Relaxed structures: Fm-3m Al(111) on Fm-3m ZrB12(111)

13 cells of Al(111) on 4 of ZrB12(111), with [13-4] along [10-1]; the film is strained by +3.0% and +3.0% in the plane and −2.2% along its normal. The learned potential PET-MAD placed the film on the substrate, for up to three pairs of terminations. DFT then relaxed up to 6 Å on each side of the interface, with the rest of the substrate held and the rest of the film rigid, and the same atoms of each slab alone.

The interface (Al78B144Zr12), relaxed in r2SCAN+rVV10:
234
Lattice="10.4484 0 0 -5.2242 9.0486 0 0 0 38.4" pbc="T T F"
B 3.416 1.977 7.045
B 8.64 1.977 7.045
B 0.804 6.501 7.045
B 6.028 6.501 7.045
B 2.616 0.589 7.051
B 7.84 0.589 7.051
B 1.813 1.976 7.052
B 7.037 1.976 7.052
B 0.004 5.113 7.051
B 5.228 5.113 7.051
B -0.799 6.5 7.052
B 4.425 6.5 7.052
Zr 5.219 0.005 7.838
Zr 10.443 0.005 7.838
Zr 2.606 4.53 7.838
Zr 7.831 4.53 7.838
B -0.868 2.517 8.295
B 0.866 2.521 8.293
B 4.356 2.517 8.295
B 6.09 2.521 8.293
B -0.001 4.021 8.293
B 5.223 4.021 8.293
B -3.48 7.041 8.295
B -1.746 7.045 8.293
B 1.744 7.041 8.295
B 3.478 7.045 8.293
B -2.613 8.546 8.293
B 2.611 8.546 8.293
B 0.879 1.484 9.749
B 6.103 1.484 9.749
B -1.733 6.008 9.749
B 3.491 6.008 9.749
B 1.722 0.024 9.75
B 3.497 0.024 9.752
B 6.946 0.024 9.75
B 8.721 0.024 9.752
B 4.338 1.484 9.752
B 9.563 1.484 9.752
B 1.768 3.019 9.751
B 3.453 3.02 9.751
B 6.992 3.019 9.751
B 8.677 3.02 9.751
B -0.89 4.549 9.75
B 0.885 4.548 9.752
B 4.334 4.549 9.75
B 6.109 4.548 9.752
B 1.726 6.008 9.752
B 6.95 6.008 9.752
B -0.844 7.543 9.751
B 0.841 7.544 9.751
B 4.38 7.543 9.751
B 6.065 7.544 9.751
B 0 1.993 11.2
B 5.224 1.993 11.2
B -0.886 3.528 11.2
B 0.886 3.528 11.201
B 4.338 3.528 11.2
B 6.11 3.528 11.201
B -2.613 6.518 11.2
B 2.612 6.518 11.2
B -3.498 8.053 11.2
B -1.726 8.052 11.201
B 1.726 8.053 11.2
B 3.498 8.052 11.201
Zr 2.612 1.508 11.881
Zr 7.836 1.508 11.881
Zr 0 6.032 11.881
Zr 5.224 6.032 11.881
B 0 1.023 12.567
B 5.224 1.023 12.567
B -1.726 4.013 12.567
B 1.726 4.013 12.567
B 3.498 4.013 12.567
B 6.95 4.013 12.567
B -2.612 5.548 12.567
B 2.612 5.548 12.567
B -4.338 8.537 12.567
B -0.886 8.537 12.567
B 0.886 8.537 12.567
B 4.338 8.537 12.567
B 1.772 0 14.014
B 3.452 0 14.014
B 6.997 0 14.014
B 8.676 0 14.014
B -0.886 1.535 14.014
B 0.886 1.535 14.014
B 4.338 1.535 14.014
B 6.111 1.535 14.014
B -1.726 2.989 14.014
B 1.726 2.989 14.014
B 3.498 2.989 14.014
B 6.95 2.989 14.014
B -0.84 4.524 14.014
B 0.84 4.524 14.014
B 4.385 4.524 14.014
B 6.064 4.524 14.014
B -3.498 6.059 14.014
B -1.726 6.059 14.014
B 1.726 6.059 14.014
B 3.498 6.059 14.014
B -4.338 7.514 14.014
B -0.886 7.514 14.014
B 0.886 7.514 14.014
B 4.338 7.514 14.014
B 2.617 3.508 15.449
B -1.736 5.045 15.45
B 0.875 0.511 15.455
B 4.329 0.51 15.464
B 6.1 0.522 15.458
B 9.551 0.503 15.456
B 7.83 3.508 15.456
B 1.727 5.04 15.458
B 3.503 5.04 15.467
B 6.939 5.046 15.472
B 0.001 8.03 15.458
B 5.215 8.02 15.468
Zr 0.017 3.024 16.047
Zr 5.233 3.027 16.209
Zr -2.607 7.527 16.211
Zr 2.628 7.507 16.197
B 1.702 1.02 16.814
B 3.492 0.99 16.83
B 6.94 1.008 16.828
B 8.725 0.993 16.81
B 2.603 2.538 16.801
B 7.864 2.538 16.814
B -0.889 5.514 16.804
B 0.879 5.497 16.814
B 0.005 7.059 16.826
B 4.338 5.506 16.86
B 6.123 5.528 16.859
B 5.21 7.064 16.86
B 1.731 0 18.309
B 8.713 0.019 18.339
B 0.851 1.491 18.323
B 4.362 1.503 18.314
B 6.084 1.518 18.316
B 9.574 1.507 18.291
B -1.731 3.038 18.308
B 1.739 3.002 18.283
B 3.471 2.999 18.313
B 6.982 3.023 18.317
B -0.856 4.521 18.276
B 0.898 4.505 18.314
B 4.347 4.484 18.333
B 6.119 4.492 18.305
B -3.443 6.031 18.347
B -1.716 6.018 18.325
B 1.751 6.01 18.323
B 3.454 6.03 18.3
B -0.872 7.542 18.3
B 0.897 7.542 18.308
B -4.328 7.565 18.291
B 4.339 7.564 18.347
B -1.74 9.028 18.321
B 1.748 9.037 18.292
Al 10.358 0.097 19.846
Al 2.584 4.387 19.837
Al -2.478 4.556 19.831
Al 2.502 1.475 19.864
Al 7.891 1.632 19.871
Al 0.008 3.013 19.918
Al 0.084 5.929 19.867
Al 5.145 1.635 20.342
Al 5.355 4.44 20.337
Al 3.783 6.718 20.341
Al -3.892 6.943 20.335
Al -1.336 8.148 20.341
Al 1.483 8.319 20.333
Al 9.322 1.824 22.239
Al 1.609 2.601 22.243
Al -0.431 4.602 22.239
Al 7.225 3.893 22.34
Al -4.353 8.823 22.349
Al 4.346 3.245 22.416
Al 2.37 5.382 22.35
Al -2.354 6.673 22.419
Al 3.252 8.178 22.428
Al 3.608 0.56 22.462
Al 6.558 1.122 22.455
Al 5.233 6.033 22.508
Al 0.335 7.343 22.456
Al 5.224 0.009 24.643
Al 8.037 0.705 24.643
Al 0.401 1.401 24.643
Al 3.215 2.097 24.643
Al 6.028 2.793 24.643
Al -1.608 3.49 24.643
Al 1.205 4.186 24.643
Al 4.018 4.882 24.643
Al 6.831 5.578 24.643
Al -0.804 6.274 24.643
Al 2.009 6.97 24.643
Al 4.822 7.666 24.643
Al -2.813 8.362 24.643
Al 9.644 0.241 26.889
Al 2.009 0.937 26.889
Al 4.822 1.633 26.889
Al 7.635 2.329 26.889
Al 0 3.025 26.889
Al 2.813 3.721 26.889
Al 5.626 4.418 26.889
Al -2.01 5.114 26.889
Al 0.803 5.81 26.889
Al 3.616 6.506 26.889
Al -4.019 7.202 26.889
Al -1.206 7.898 26.889
Al 1.607 8.594 26.889
Al 3.619 0.47 29.13
Al 6.432 1.166 29.13
Al 9.245 1.862 29.13
Al 1.61 2.558 29.13
Al 4.423 3.254 29.13
Al 7.236 3.95 29.13
Al -0.4 4.646 29.13
Al 2.414 5.343 29.13
Al 5.227 6.038 29.13
Al -2.409 6.735 29.13
Al 0.404 7.431 29.13
Al 3.217 8.127 29.13
Al -4.418 8.823 29.13
Al 5.224 0 31.406
Al 8.037 0.696 31.406
Al 0.402 1.393 31.406
Al 3.215 2.088 31.406
Al 6.028 2.785 31.406
Al -1.608 3.481 31.406
Al 1.205 4.177 31.406
Al 4.018 4.873 31.406
Al 6.831 5.569 31.406
Al -0.804 6.265 31.406
Al 2.009 6.961 31.406
Al 4.822 7.657 31.406
Al -2.813 8.353 31.406

The strained slab of Fm-3m Al(111) alone (Al78), relaxed in r2SCAN+rVV10:
78
Lattice="10.4484 0 0 -5.2242 9.0486 0 0 0 25.6" pbc="T T F"
Al 9.656 0.228 7.144
Al 2.02 0.925 7.144
Al 4.833 1.621 7.144
Al 7.646 2.317 7.144
Al 0.011 3.013 7.144
Al 2.824 3.709 7.144
Al 5.637 4.405 7.144
Al -1.998 5.101 7.144
Al 0.815 5.797 7.144
Al 3.628 6.493 7.144
Al -4.008 7.189 7.144
Al -1.195 7.885 7.144
Al 1.619 8.581 7.144
Al 3.631 0.459 9.444
Al 6.444 1.155 9.444
Al 9.258 1.851 9.444
Al 1.622 2.547 9.444
Al 4.435 3.243 9.444
Al 7.248 3.939 9.444
Al -0.387 4.635 9.444
Al 2.426 5.331 9.444
Al 5.239 6.027 9.444
Al -2.397 6.723 9.444
Al 0.417 7.419 9.444
Al 3.23 8.115 9.444
Al -4.406 8.811 9.444
Al 5.234 0.003 11.677
Al 8.047 0.699 11.677
Al 0.412 1.395 11.677
Al 3.225 2.091 11.677
Al 6.038 2.787 11.677
Al -1.598 3.483 11.677
Al 1.216 4.179 11.677
Al 4.029 4.875 11.677
Al 6.842 5.572 11.677
Al -0.794 6.268 11.677
Al 2.019 6.964 11.677
Al 4.832 7.66 11.677
Al -2.803 8.356 11.677
Al 9.655 0.235 13.923
Al 2.019 0.931 13.923
Al 4.832 1.627 13.923
Al 7.645 2.323 13.923
Al 0.01 3.019 13.923
Al 2.823 3.715 13.923
Al 5.636 4.411 13.923
Al -1.999 5.107 13.923
Al 0.814 5.803 13.923
Al 3.627 6.5 13.923
Al -4.009 7.196 13.923
Al -1.196 7.892 13.923
Al 1.617 8.588 13.923
Al 3.629 0.464 16.164
Al 6.442 1.16 16.164
Al 9.256 1.856 16.164
Al 1.62 2.552 16.164
Al 4.433 3.248 16.164
Al 7.246 3.944 16.164
Al -0.389 4.64 16.164
Al 2.424 5.336 16.164
Al 5.237 6.032 16.164
Al -2.399 6.728 16.164
Al 0.415 7.424 16.164
Al 3.228 8.12 16.164
Al -4.408 8.816 16.164
Al 8.047 0.69 18.44
Al 0.412 1.386 18.44
Al 3.225 2.082 18.44
Al 6.038 2.778 18.44
Al -1.597 3.474 18.44
Al 1.216 4.17 18.44
Al 4.029 4.867 18.44
Al 6.842 5.563 18.44
Al -0.794 6.259 18.44
Al 2.019 6.955 18.44
Al 4.832 7.651 18.44
Al -2.803 8.347 18.44
Al 0.01 9.043 18.44

The interface (Al78B144Zr12), relaxed in r2SCAN+rVV10:
234
Lattice="10.4484 0 0 -5.2242 9.0486 0 0 0 38.4" pbc="T T F"
B 0.62 1.372 6.897
B 5.844 1.372 6.897
B -1.135 4.42 6.907
B 4.089 4.42 6.907
B -1.993 5.896 6.897
B 3.232 5.896 6.897
B -3.747 8.944 6.907
B 1.477 8.944 6.907
B 4.1 1.421 7.2
B 9.324 1.421 7.2
B 1.528 2.794 7.188
B 6.753 2.794 7.188
B 3.256 2.884 7.163
B 8.48 2.884 7.163
B 0.542 4.482 7.227
B 5.766 4.482 7.227
B 1.488 5.946 7.2
B 6.712 5.946 7.2
B -1.084 7.318 7.188
B 4.141 7.318 7.188
B 0.643 7.408 7.163
B 5.868 7.408 7.163
B -2.07 9.007 7.227
B 3.154 9.007 7.227
B 0.066 1.998 8.506
B 5.291 1.998 8.506
B -0.847 3.58 8.496
B 4.378 3.58 8.496
B -2.546 6.522 8.506
B 2.679 6.522 8.506
B -3.459 8.104 8.496
B 1.766 8.104 8.496
B 0.879 3.52 8.623
B 6.103 3.52 8.623
B -1.733 8.044 8.623
B 3.491 8.044 8.623
Zr 2.563 1.488 9.341
Zr 7.787 1.488 9.341
Zr -0.049 6.012 9.341
Zr 5.175 6.012 9.341
B 0.014 1.029 9.913
B 5.238 1.029 9.913
B -1.711 4.023 9.909
B 3.513 4.023 9.909
B -2.598 5.554 9.913
B 2.626 5.554 9.913
B -4.323 8.547 9.909
B 0.901 8.547 9.909
B 1.744 4.021 9.954
B 6.968 4.021 9.954
B -0.868 8.545 9.954
B 4.356 8.545 9.954
B 1.772 0 11.377
B 3.452 0 11.377
B 6.997 0 11.377
B 8.676 0 11.377
B -0.886 1.535 11.377
B 0.886 1.535 11.377
B 4.338 1.535 11.377
B 6.111 1.535 11.377
B -1.726 2.989 11.377
B 1.726 2.989 11.377
B 3.498 2.989 11.377
B 6.95 2.989 11.377
B -0.84 4.524 11.377
B 0.84 4.524 11.377
B 4.385 4.524 11.377
B 6.064 4.524 11.377
B -3.498 6.059 11.377
B -1.726 6.059 11.377
B 1.726 6.059 11.377
B 3.498 6.059 11.377
B -4.338 7.514 11.377
B -0.886 7.514 11.377
B 0.886 7.514 11.377
B 4.338 7.514 11.377
B 0.886 0.512 12.824
B 4.338 0.512 12.824
B 6.11 0.512 12.824
B 9.562 0.512 12.824
B 2.612 3.501 12.824
B 7.836 3.501 12.824
B -1.726 5.036 12.824
B 1.726 5.036 12.824
B 3.498 5.036 12.824
B 6.95 5.036 12.824
B 0 8.025 12.824
B 5.224 8.025 12.824
Zr 0 3.016 13.51
Zr 5.224 3.016 13.51
Zr -2.612 7.54 13.51
Zr 2.612 7.54 13.51
B 1.724 0.994 14.215
B 3.5 0.987 14.207
B 6.941 1.005 14.191
B 8.722 1.005 14.175
B 2.618 2.526 14.215
B 7.833 2.532 14.19
B -0.887 5.511 14.19
B 0.885 5.503 14.187
B 4.35 5.516 14.186
B 6.12 5.521 14.184
B -0.006 7.041 14.184
B 5.244 7.054 14.194
B -0.856 1.504 15.631
B -1.733 3.038 15.632
B 6.935 3.035 15.635
B -0.887 4.492 15.633
B 4.331 4.504 15.637
B 6.098 4.498 15.622
B -3.458 6.035 15.634
B -1.774 6.029 15.635
B 1.776 6.029 15.619
B 3.461 6.037 15.62
B 0.882 7.548 15.616
B -0.884 7.556 15.64
B 4.325 7.572 15.615
B 1.714 9.01 15.611
B 3.475 9.028 15.603
B 0.826 1.503 15.663
B 4.363 1.505 15.682
B 6.046 1.496 15.662
B 1.727 3.026 15.688
B 3.494 3.048 15.666
B 0.889 4.487 15.651
B -4.345 7.577 15.665
B -3.5 9.03 15.686
B -1.728 9.012 15.657
B 7.801 0.502 17.06
B 6.904 2.047 17.116
B 8.692 2.012 17.08
B -0.012 4.971 17.113
B 5.215 5.036 17.083
B -0.877 6.527 17.09
B 0.88 6.518 17.073
B 4.348 6.566 17.073
B 6.135 6.556 17.117
B 2.667 0.471 17.164
B 1.674 1.974 17.164
B 3.472 2.076 17.165
Zr 7.843 4.494 17.552
Zr 2.588 4.614 17.57
Zr 0.112 8.998 17.564
Zr 5.129 8.981 17.566
B 3.46 7.037 18.398
B 1.734 7.074 18.399
B 2.617 8.546 18.387
B -0.971 2.431 18.507
B 6.097 2.612 18.51
B -0.092 3.983 18.508
B 5.174 4.153 18.509
B -3.416 6.979 18.513
B -1.624 6.992 18.512
B 0.793 2.417 18.57
B 4.297 2.632 18.575
B -2.504 8.519 18.575
Al 2.598 1.517 19.861
Al 7.834 2.771 20.048
Al 6.314 5.37 20.044
Al -1.117 5.412 20.061
Al -0.402 1.095 20.269
Al 3.745 4.301 20.27
Al -0.793 8.178 20.267
Al 5.271 1.825 20.375
Al 1.007 3.676 20.367
Al 1.673 6.235 20.362
Al 4.196 7.373 20.37
Al -3.7 8.084 20.375
Al 1.911 8.99 20.355
Al 7.82 4.516 22.328
Al 7.022 1.719 22.537
Al -0.615 2.538 22.503
Al 5.085 3.756 22.503
Al 0.179 5.247 22.531
Al 5.777 6.591 22.532
Al -1.921 7.257 22.491
Al 1.323 0.453 22.577
Al 4.116 0.935 22.56
Al 2.313 3.098 22.562
Al 3.065 5.906 22.589
Al 0.923 7.947 22.582
Al 3.745 8.756 22.582
Al 5.788 0.578 24.784
Al 8.601 1.274 24.784
Al 0.966 1.97 24.784
Al 3.779 2.666 24.784
Al 6.592 3.362 24.784
Al -1.044 4.058 24.784
Al 1.769 4.754 24.784
Al 4.582 5.45 24.784
Al -3.053 6.146 24.784
Al -0.24 6.842 24.784
Al 2.573 7.538 24.784
Al 5.386 8.235 24.784
Al -2.249 8.931 24.784
Al 7.395 0.114 27.03
Al -0.24 0.81 27.03
Al 2.573 1.506 27.03
Al 5.386 2.202 27.03
Al 8.199 2.898 27.03
Al 0.564 3.594 27.03
Al 3.377 4.29 27.03
Al 6.19 4.986 27.03
Al -1.446 5.682 27.03
Al 1.367 6.378 27.03
Al 4.18 7.074 27.03
Al -3.455 7.771 27.03
Al -0.642 8.466 27.03
Al 1.37 0.343 29.271
Al 4.183 1.039 29.271
Al 6.996 1.735 29.271
Al -0.639 2.431 29.271
Al 2.174 3.127 29.271
Al 4.987 3.823 29.271
Al 7.8 4.519 29.271
Al 0.165 5.215 29.271
Al 2.978 5.911 29.271
Al 5.791 6.607 29.271
Al -1.845 7.303 29.271
Al 0.968 7.999 29.271
Al 3.781 8.695 29.271
Al 5.788 0.569 31.547
Al 8.601 1.265 31.547
Al 0.966 1.961 31.547
Al 3.779 2.657 31.547
Al 6.592 3.353 31.547
Al -1.044 4.049 31.547
Al 1.769 4.745 31.547
Al 4.582 5.441 31.547
Al -3.053 6.137 31.547
Al -0.24 6.833 31.547
Al 2.573 7.53 31.547
Al 5.386 8.226 31.547
Al -2.249 8.922 31.547
